Relaxed point defects in Ba3NaN (P63/mmc)

Each is one defect in a periodic cell, named by the atoms that it adds and removes. Nearby atoms may have rearranged, and its site needn't be the most stable one. Unless it was free, the lattice is the bulk crystal's, which may come from another functional.

One N vacancy (Ba36N11Na12, net moment 1.3 μB), relaxed in r2SCAN:
59
Lattice="0 0 13.9298 12.8027 7.3917 0 -12.8027 7.3917 0" pbc="T T T"
N -4.268 7.392 0
N 4.268 7.392 0
Na -4.203 2.426 1.702
Na 4.203 2.426 1.702
Ba -6.07 6.323 1.742
Ba 6.07 6.323 1.742
Ba -2.441 6.365 1.742
Ba 2.441 6.365 1.742
Ba -4.292 9.487 1.742
Ba 4.292 9.487 1.742
Na 0 9.931 1.702
Ba 0 2.278 1.988
Ba -10.83 6.252 1.988
Ba 10.83 6.252 1.988
N 0 0 3.39
N -4.268 7.392 3.481
N 4.268 7.392 3.481
Ba -4.265 5.291 5.221
Ba 4.265 5.291 5.221
Ba -6.088 8.44 5.221
Ba -2.45 8.445 5.221
Ba 2.45 8.445 5.221
Ba 6.088 8.44 5.221
Ba -1.846 1.066 5.266
Ba 1.846 1.066 5.266
Na -8.558 4.941 5.259
Na 0 4.901 5.259
Na 8.558 4.941 5.259
Ba 0 12.651 5.266
N 0 0 6.965
N -4.268 7.392 6.965
N 4.268 7.392 6.965
Ba 0 2.132 8.664
Na -4.245 2.451 8.671
Na 4.245 2.451 8.671
Ba -10.956 6.326 8.664
Ba -6.088 6.344 8.708
Ba -2.45 6.339 8.708
Ba 2.45 6.339 8.708
Ba 6.088 6.344 8.708
Ba 10.956 6.326 8.664
Ba -4.265 9.493 8.708
Ba 4.265 9.493 8.708
Na 0 9.882 8.671
N -4.268 7.392 10.449
N 4.268 7.392 10.449
N 0 0 10.54
Ba -1.973 1.139 11.942
Ba 1.973 1.139 11.942
Ba 0 12.505 11.942
Na 0 4.853 12.228
Na -8.6 4.965 12.228
Na 8.6 4.965 12.228
Ba -4.292 5.296 12.188
Ba 4.292 5.296 12.188
Ba -2.441 8.418 12.188
Ba 2.441 8.418 12.188
Ba -6.07 8.461 12.188
Ba 6.07 8.461 12.188
